Relaxed point defects in Ti3Ni7 (C2/m)

Each is one defect in a periodic cell, named by the atoms that it adds and removes. Nearby atoms may have rearranged, and its site needn't be the most stable one. Unless it was free, the lattice is the bulk crystal's, which may come from another functional.

One interstitial C atom (CNi35Ti15), relaxed in r2SCAN with the lattice free:
51
Lattice="-6.5879 -5.4497 -0.0013 7.706 -1.8177 -4.9922 5.4719 -5.451 4.9946" pbc="T T T"
Ni 6.196 -3.628 -4.025
Ni 2.027 -5.454 -3.586
Ni 8.647 -3.639 -3.484
Ti 4.725 -5.459 -3.15
Ti 4.781 -1.796 -3.171
Ni 0.554 -7.282 -2.503
Ni 7.138 -5.451 -2.497
C 3.083 -5.451 -2.007
Ti 2.989 -7.437 -1.86
Ti 9.543 -5.424 -1.879
Ti 2.99 -3.464 -1.875
Ni 5.653 -7.301 -1.537
Ni -0.946 -5.448 -1.527
Ni 5.644 -3.608 -1.536
Ni 1.476 -9.118 -0.969
Ni 8.107 -7.259 -1.009
Ni 1.49 -5.447 -0.968
Ni 1.455 -1.797 -0.988
Ni 4.131 -9.122 -0.554
Ni 10.68 -7.256 -0.609
Ni -2.447 -7.234 -0.568
Ni -2.508 -3.648 -0.597
Ni 4.149 -5.451 -0.446
Ti 6.6 -9.075 -0.017
Ti 0.017 -7.273 0.004
Ti 6.598 -5.463 -0.008
Ti -0.019 -3.633 -0.003
Ni 9.094 -9.059 0.519
Ni -4.086 -5.484 0.517
Ni 2.51 -7.295 0.604
Ni 9.095 -5.452 0.567
Ni 2.501 -3.609 0.588
Ni 5.086 -10.904 0.975
Ni 5.087 -7.277 0.987
Ni -1.489 -5.456 0.989
Ni 5.102 -3.633 0.98
Ni 0.972 -9.103 1.532
Ni 7.545 -7.259 1.502
Ni 0.97 -5.445 1.526
Ti -2.928 -7.285 1.837
Ti 3.638 -9.1 1.868
Ti 3.621 -5.442 1.874
Ni 6.017 -9.068 2.489
Ni -0.541 -7.277 2.482
Ni 6.025 -5.453 2.483
Ti 1.844 -10.928 3.114
Ti 1.841 -7.279 3.119
Ni -2.067 -9.084 3.449
Ni 4.49 -7.272 3.451
Ni 0.395 -9.095 3.982
Ti 5.454 -5.455 4.976

One interstitial H atom (HNi56Ti24), relaxed in r2SCAN with the lattice free:
81
Lattice="-13.1364 0 0 14.2512 -7.2319 -4.9746 -28.5025 0 9.9491" pbc="T T T"
Ni 2.054 -5.426 -3.452
Ti 4.726 -5.426 -3.152
Ni 7.126 -5.426 -2.491
H 3.126 -5.426 -2.029
Ti -3.613 -5.426 -1.86
Ti 2.964 -3.534 -1.849
Ni -0.96 -5.426 -1.545
Ni -7.515 -3.61 -1.542
Ni 1.474 -5.426 -0.977
Ni -5.065 -3.619 -0.985
Ni 1.481 -1.801 -0.983
Ni -9.047 -5.426 -0.556
Ni -2.485 -3.619 -0.588
Ni -9.035 -1.793 -0.575
Ti -0.001 -7.225 -0.009
Ti -6.568 -5.426 -0.006
Ti -0.001 -3.627 -0.009
Ti -6.562 -1.81 -0.008
Ni -4.081 -5.426 0.572
Ni -10.652 -3.611 0.57
Ni -4.082 -1.811 0.572
Ni -10.651 -0.016 0.558
Ni -14.639 -5.426 0.97
Ni -8.06 -3.614 0.971
Ni -14.634 -1.811 0.969
Ni -8.058 -0.001 0.975
Ni -12.178 -5.426 1.533
Ni -5.607 -3.619 1.525
Ni -12.185 -1.813 1.516
Ni -5.607 -0.002 1.527
Ti -9.527 -5.426 1.839
Ti -16.09 -3.615 1.843
Ti -9.509 -1.819 1.845
Ti -16.091 -0.007 1.843
Ni -7.122 -5.426 2.481
Ni -13.697 -3.62 2.479
Ni -7.117 -1.812 2.479
Ni -13.701 -0.009 2.483
Ti -17.863 -5.426 3.115
Ti -11.296 -3.61 3.112
Ti -17.864 -1.811 3.118
Ti -11.287 -0.085 3.126
Ni -21.77 -7.228 3.437
Ni -15.209 -5.426 3.432
Ni -21.77 -3.624 3.437
Ni -15.211 -1.813 3.436
Ni -21.767 -0.01 3.432
Ni -12.744 -5.426 3.988
Ni -19.316 -3.62 3.989
Ni -12.77 -1.819 3.991
Ni -19.316 -0.001 3.99
Ni -23.304 -5.426 4.387
Ni -16.736 -3.62 4.389
Ni -23.287 -1.827 4.4
Ni -16.736 -0.001 4.387
Ti -14.254 -7.221 4.968
Ti -20.818 -5.426 4.97
Ti -14.254 -3.631 4.968
Ti -20.813 -1.81 4.967
Ni -18.332 -5.426 5.548
Ni -24.902 -3.604 5.533
Ni -18.333 -1.809 5.546
Ni -24.903 -0.009 5.545
Ni -22.31 -3.618 5.95
Ni -28.886 -1.809 5.944
Ni -22.312 -0.006 5.945
Ni -28.889 -5.426 5.952
Ni -19.858 -3.618 6.502
Ni -26.436 -1.807 6.49
Ni -19.859 -0.001 6.5
Ti -30.342 -3.613 6.818
Ti -23.76 -1.801 6.819
Ti -30.341 -0.005 6.818
Ni -27.952 -3.61 7.458
Ni -21.368 -1.808 7.454
Ni -27.948 0.001 7.453
Ti -32.115 -1.809 8.093
Ti -25.547 -0.01 8.086
Ni -29.463 -1.806 8.411
Ni -33.567 0 8.964
Ni -30.987 0 9.363

One interstitial N atom (NNi56Ti24), relaxed in r2SCAN with the lattice free:
81
Lattice="-13.1647 0 -0.0087 14.2786 -7.2353 -4.9795 -28.5572 0 9.9591" pbc="T T T"
Ni 2.012 -5.432 -3.581
Ti 4.724 -5.432 -3.139
Ni -6.026 -5.432 -2.476
N 3.122 -5.432 -2.015
Ti -3.627 -5.432 -1.853
Ti 2.975 -3.5 -1.844
Ni -0.967 -5.432 -1.536
Ni -7.509 -3.596 -1.52
Ni 1.473 -5.432 -0.967
Ni -5.069 -3.621 -0.974
Ni 1.453 -1.8 -0.976
Ni -2.495 -3.625 -0.581
Ni -9.045 -1.791 -0.557
Ni -8.991 -5.432 -0.437
Ti -0.007 -7.233 -0.003
Ti -6.551 -5.432 0.014
Ti -0.007 -3.631 -0.003
Ti -6.574 -1.811 0.01
Ni -10.662 -0.034 0.521
Ni -4.079 -5.432 0.586
Ni -10.666 -3.588 0.594
Ni -4.091 -1.81 0.582
Ni -14.678 -5.432 0.974
Ni -8.069 -3.619 0.997
Ni -14.677 -1.813 0.964
Ni -8.071 -0.005 0.995
Ni -12.199 -5.432 1.525
Ni -5.61 -3.624 1.544
Ni -12.227 -1.804 1.515
Ni -5.62 -0.002 1.544
Ti -16.126 -3.616 1.844
Ti -16.128 -0.001 1.844
Ti -9.547 -5.432 1.877
Ti -9.513 -1.817 1.858
Ni -20.297 -5.432 2.496
Ni -13.735 -3.621 2.471
Ni -20.289 -1.823 2.492
Ni -13.751 -0.021 2.479
Ti -17.904 -5.432 3.125
Ti -11.331 -3.601 3.109
Ti -17.903 -1.813 3.125
Ti -11.303 -0.128 3.136
Ni -15.252 -5.432 3.429
Ni -15.26 -1.813 3.436
Ni -21.817 -3.628 3.458
Ni -21.788 -0.033 3.459
Ni -12.779 -5.432 3.963
Ni -19.358 -3.627 4.002
Ni -12.826 -1.829 4.004
Ni -19.348 -0.008 4.006
Ni -23.368 -5.432 4.392
Ni -16.781 -3.622 4.393
Ni -23.323 -1.837 4.423
Ni -16.773 -0.003 4.398
Ti -20.874 -5.432 4.991
Ti -14.298 -3.628 4.962
Ti -20.853 -1.817 4.99
Ni -24.94 -3.594 5.501
Ni -18.377 -5.432 5.56
Ni -18.37 -1.818 5.561
Ni -24.945 -0.04 5.573
Ni -28.97 -5.432 5.943
Ni -28.956 -1.815 5.943
Ni -22.349 -3.624 5.974
Ni -22.347 -0.009 5.976
Ni -19.898 -3.626 6.523
Ni -26.505 -1.824 6.495
Ni -19.889 -0.005 6.523
Ti -30.407 -3.628 6.824
Ti -23.792 -1.811 6.837
Ti -30.404 -0.012 6.823
Ni -28.03 -3.608 7.458
Ni -34.567 -1.805 7.472
Ni -28.014 -0.008 7.451
Ti -32.181 -1.816 8.105
Ti -25.609 -0.027 8.088
Ni -29.538 -1.815 8.416
Ni -36.096 0 8.437
Ni -33.637 -0.002 8.982
Ni -31.06 -0.006 9.372
Ti -28.577 0 9.942

One interstitial Li atom (LiNi56Ti24), relaxed in r2SCAN with the lattice free:
81
Lattice="-13.1618 0 -0.0017 14.2781 -7.2599 -4.9946 -28.5563 0 9.9892" pbc="T T T"
Ni 2.313 -5.448 -3.6
Ti -1.828 -7.256 -3.149
Ti 4.775 -5.448 -3.124
Li 0.56 -5.448 -2.503
Ni 7.141 -5.448 -2.502
Ti 2.948 -7.256 -1.857
Ti -3.654 -5.448 -1.881
Ti 2.948 -3.641 -1.857
Ni -7.533 -3.633 -1.537
Ni -1.192 -5.448 -1.406
Ni -5.089 -3.631 -0.988
Ni 1.519 -1.791 -0.961
Ni 1.666 -5.448 -0.739
Ni -9.021 -5.448 -0.58
Ni -2.523 -3.601 -0.571
Ni -9.059 -1.826 -0.576
Ti 0.002 -7.255 -0.011
Ti -6.56 -5.448 0.005
Ti 0.002 -3.641 -0.011
Ti -6.579 -1.818 -0.006
Ni -4.089 -5.448 0.572
Ni -10.641 -3.597 0.603
Ni -4.098 -1.811 0.565
Ni -10.635 -0.036 0.56
Ni -14.662 -5.448 1.008
Ni -8.073 -3.632 0.984
Ni -14.676 -1.846 0.95
Ni -8.069 -0.006 0.977
Ni -5.618 -3.634 1.537
Ni -12.177 -1.842 1.523
Ni -5.624 -0.004 1.526
Ni -12.204 -5.448 1.572
Ti -9.542 -5.448 1.842
Ti -16.138 -3.63 1.848
Ti -9.523 -1.799 1.873
Ni -7.137 -5.448 2.493
Ni -13.718 -3.627 2.492
Ni -7.137 -1.819 2.493
Ni -13.718 -0.259 2.492
Ti -17.894 -5.448 3.142
Ti -11.298 -3.63 3.136
Ti -17.913 -1.799 3.11
Ni -15.232 -5.448 3.412
Ni -21.818 -3.634 3.447
Ni -15.259 -1.842 3.461
Ni -21.811 -0.004 3.457
Ni -12.773 -5.448 3.976
Ni -19.363 -3.632 4
Ni -12.759 -1.846 4.033
Ni -19.367 -0.006 4.006
Ni -23.347 -5.448 4.411
Ni -16.794 -3.597 4.38
Ni -23.337 -1.811 4.418
Ni -16.801 -0.036 4.424
Ti -27.438 -7.255 4.995
Ti -20.876 -5.448 4.978
Ti -27.438 -3.641 4.995
Ti -20.857 -1.818 4.989
Ni -18.415 -5.448 5.564
Ni -24.913 -3.601 5.554
Ni -18.377 -1.826 5.56
Ni -24.92 -0.04 5.598
Ni -29.102 -5.448 5.722
Ni -28.954 -1.791 5.945
Ni -22.347 -3.631 5.972
Ni -22.351 -0.005 5.979
Ni -19.903 -3.633 6.521
Ni -26.455 -1.795 6.518
Ni -19.896 -0.003 6.531
Ti -30.384 -3.641 6.841
Ti -30.416 -0.007 6.842
Ti -23.801 -1.838 6.868
Ni -27.996 -3.378 7.486
Ni -21.415 -1.818 7.487
Ni -27.996 -0.01 7.486
Ti -32.191 -1.838 8.105
Ti -25.576 -0.007 8.131
Ni -36.096 -0.003 8.441
Ni -29.537 -1.795 8.455
Ni -33.641 -0.005 8.994
Ni -31.072 -0.04 9.375

One interstitial F atom (FNi56Ti24), relaxed in r2SCAN with the lattice free:
81
Lattice="-13.2094 0 -0.0136 14.3252 -7.2157 -4.9908 -28.6504 0 9.9815" pbc="T T T"
Ni 1.93 -5.417 -3.694
Ti 4.87 -5.417 -3.232
Ni 0.543 -7.212 -2.5
Ni -6.031 -5.417 -2.486
Ni 0.543 -3.623 -2.5
F 3.258 -5.417 -2.109
Ti -3.633 -5.417 -1.86
Ti 2.968 -3.456 -1.829
Ni -1.022 -5.417 -1.561
Ni -7.542 -3.6 -1.53
Ni -5.085 -3.615 -0.978
Ni 1.455 -1.799 -0.979
Ni 1.325 -5.417 -0.872
Ni -2.511 -3.609 -0.577
Ni -9.085 -1.794 -0.562
Ni -8.947 -5.417 -0.333
Ti -6.554 -5.417 0.028
Ti -0.019 -3.612 0.001
Ti -6.588 -1.819 0.004
Ni -10.697 -0.018 0.524
Ni -4.083 -5.417 0.59
Ni -10.718 -3.597 0.566
Ni -4.103 -1.811 0.579
Ni -14.72 -5.417 0.968
Ni -8.085 -3.581 1.016
Ni -14.726 -1.8 0.966
Ni -8.079 -0.019 0.989
Ni -12.266 -1.782 1.523
Ni -5.632 -0.006 1.545
Ni -12.24 -5.417 1.556
Ni -5.623 -3.613 1.551
Ti -16.176 -3.608 1.847
Ti -16.185 -0.008 1.842
Ti -9.578 -5.417 1.887
Ti -9.557 -1.806 1.865
Ni -20.361 -5.417 2.503
Ni -13.784 -3.607 2.476
Ni -20.354 -1.809 2.495
Ti -17.963 -5.417 3.134
Ti -11.369 -3.591 3.113
Ti -17.966 -1.806 3.127
Ti -11.357 -0.162 3.161
Ni -15.307 -5.417 3.431
Ni -15.313 -1.802 3.44
Ni -21.885 -3.608 3.464
Ni -21.867 -0.018 3.461
Ni -12.811 -5.417 3.957
Ni -19.423 -3.612 4.01
Ni -12.87 -1.82 4.012
Ni -19.41 -0.004 4.012
Ni -23.431 -5.417 4.386
Ni -16.842 -3.608 4.398
Ni -23.411 -1.825 4.429
Ni -16.837 -0.01 4.414
Ti -20.936 -5.417 4.989
Ti -14.358 -3.618 4.965
Ti -20.913 -1.8 4.994
Ti -14.345 -0.007 4.991
Ni -25.022 -3.6 5.515
Ni -18.449 -5.417 5.569
Ni -18.429 -1.807 5.569
Ni -25.044 -0.022 5.557
Ni -29.113 -5.417 5.948
Ni -22.404 -3.6 5.98
Ni -29.051 -1.818 5.957
Ni -22.411 -0.037 6.007
Ni -19.957 -3.613 6.536
Ni -26.591 -1.836 6.513
Ni -19.948 -0.006 6.542
Ti -30.51 -3.61 6.833
Ti -30.501 -0.011 6.838
Ti -23.883 -1.813 6.856
Ni -34.679 -1.81 7.486
Ni -28.109 -0.012 7.467
Ti -32.292 -1.813 8.118
Ti -25.695 -0.027 8.104
Ni -29.638 -1.816 8.43
Ni -36.21 -0.011 8.454
Ni -33.748 -0.007 9.001
Ni -31.168 -0.011 9.389
Ti -28.683 0 9.956

One interstitial P atom (Ni56PTi24), relaxed in r2SCAN with the lattice free:
81
Lattice="-13.1914 0 -0.0562 14.2895 -7.2353 -4.9649 -28.579 0 9.9297" pbc="T T T"
P 5.579 -7.224 -4.903
Ni 3.406 -7.224 -4.512
Ni 2.035 -5.434 -3.522
Ni 8.958 -7.224 -3.377
Ni 6.718 -7.224 -3.195
Ti 4.836 -5.513 -3.168
Ti -1.782 -7.224 -3.126
Ni 0.565 -7.224 -2.533
Ni -5.978 -5.205 -2.37
Ti 2.931 -3.706 -1.978
Ti 2.972 -7.224 -1.896
Ti -3.609 -5.379 -1.84
Ni -0.968 -5.405 -1.557
Ni -7.569 -3.593 -1.554
Ni -7.668 -7.224 -1.344
Ni 1.46 -1.815 -1.065
Ni -5.11 -7.224 -1.03
Ni 1.484 -5.425 -1.005
Ni -5.087 -3.519 -0.915
Ni -9.194 -1.94 -0.778
Ni -2.5 -7.224 -0.589
Ni -9.119 -5.385 -0.628
Ni -2.488 -3.587 -0.593
Ti -0.004 -7.224 -0.024
Ti -6.605 -5.394 0.028
Ti 0.004 -3.597 -0.026
Ti -6.655 -1.708 0.052
Ni -10.687 -7.224 0.503
Ni -10.698 -3.567 0.463
Ni -4.111 -5.419 0.571
Ni -4.064 -1.797 0.577
Ni -14.705 -5.41 0.905
Ni -14.696 -1.804 0.914
Ni -8.128 -7.224 0.983
Ni -8.085 -3.595 0.964
Ni -12.254 -1.779 1.443
Ni -5.649 -7.224 1.533
Ni -12.238 -5.401 1.452
Ni -5.614 -3.61 1.559
Ti -16.179 -7.224 1.79
Ti -9.584 -5.353 1.762
Ti -16.159 -3.615 1.783
Ti -9.454 -1.7 1.797
Ni -13.772 -7.224 2.402
Ni -13.764 -3.599 2.422
Ni -20.356 -5.404 2.451
Ni -20.267 -2.008 2.595
Ti -11.39 -7.224 2.992
Ti -11.358 -3.507 2.986
Ti -17.951 -5.417 3.082
Ti -17.899 -1.834 3.125
Ni -21.868 -7.224 3.216
Ni -15.284 -5.412 3.383
Ni -21.858 -3.62 3.411
Ni -15.258 -1.808 3.407
Ni -12.829 -5.398 3.9
Ni -19.402 -7.224 3.962
Ni -19.377 -3.694 4.05
Ni -12.805 -1.788 3.96
Ni -23.483 -5.273 4.187
Ni -23.408 -1.828 4.336
Ni -16.822 -7.224 4.371
Ni -16.778 -3.626 4.372
Ti -14.366 -7.224 4.894
Ti -14.285 -3.616 4.939
Ti -20.944 -5.505 5.017
Ti -20.894 -1.819 4.993
Ni -24.988 -3.646 5.428
Ni -18.354 -5.416 5.542
Ni -18.4 -1.794 5.536
Ni -28.985 -5.409 5.879
Ni -22.374 -3.618 5.929
Ni -28.995 -1.803 5.869
Ni -26.528 -1.812 6.417
Ni -19.903 -3.603 6.523
Ti -30.448 -3.597 6.748
Ti -23.873 -1.86 6.727
Ni -28.054 -3.614 7.387
Ni -34.645 -1.809 7.416
Ti -32.24 -1.796 8.047
Ni -29.574 -1.801 8.348
